Computed properties of Rh3CoGa2 (P-3m1)

Rh3CoGa2 was modelled from Rh3NiGa2 (P-3m1; itself a constructed crystal) by replacing Ni by Co.

r2SCAN: meta-GGA DFT (our DFT code), gave the structure
HSE06: hybrid DFT (our DFT code), relaxed for itself
PBEsol: plane-wave DFT (our DFT code), relaxed for itself

Computing times, on virtual CPUs of a shared AMD EPYC server
Method | k-points | One run
r2SCAN (our DFT code) | 10×10×7 | 83 s on 1 CPU
PBEsol (our DFT code) | 10×10×7 | 45 s on 1 CPU
MN15-L (VASP) | 10×10×7 | not given
r2SCAN (our DFT code, second run) | 10×10×7 | 46 s on 1 CPU
HSE06 (our DFT code) | 8×8×6 | 42 s on 8 CPUs
One run is the wall time to compute the 6-atom cell from scratch, at fixed geometry with those k-points, plus any analysis of its bands, orbitals and charges, which differs between methods.

r2SCAN tends to overstate a metal's moments. HSE06 tends to make a metal's bands too wide and its moments too large, so a GGA is often nearer to measurement. Bulk Rh3CoGa2 was computed with parallel spins. At its relaxed geometry under PBEsol, the lower of two antiparallel starts ends about 30 meV per magnetic atom higher, and no other order was tried.

data_Rh3CoGa2
_symmetry_space_group_name_H-M 'P-3m1'
_symmetry_Int_Tables_number 164
_cell_length_a 4.215
_cell_length_b 4.215
_cell_length_c 5.181
_cell_angle_alpha 90
_cell_angle_beta 90
_cell_angle_gamma 120
loop_
_atom_site_label
_atom_site_fract_x
_atom_site_fract_y
_atom_site_fract_z
Co1 0 0 0
Ga1 0.6667 0.3333 0.3162
Rh1 0 0 0.5
Rh2 0.3333 0.6667 0.1758

Formation energy (eV/atom): r2SCAN gives −0.518, HSE06 gives −0.825, PBEsol gives −0.433
Spin moment per atom (μB): r2SCAN gives 0.44, HSE06 gives 0.46, PBEsol gives 0.45
Volume per atom (Å³): r2SCAN gives 13.28, HSE06 gives 13.36, PBEsol gives 13.05
Bulk modulus (GPa): PBEsol gives 223

It has no band gap in r2SCAN, and the states at the Fermi level are mainly Rh d and Co d. It has none in HSE06 either. PBEsol+DMFT in the program w2dynamics has no result, as its Monte Carlo chains stayed in different states.

At 0 K, r2SCAN finds no imaginary vibration at the zone centre.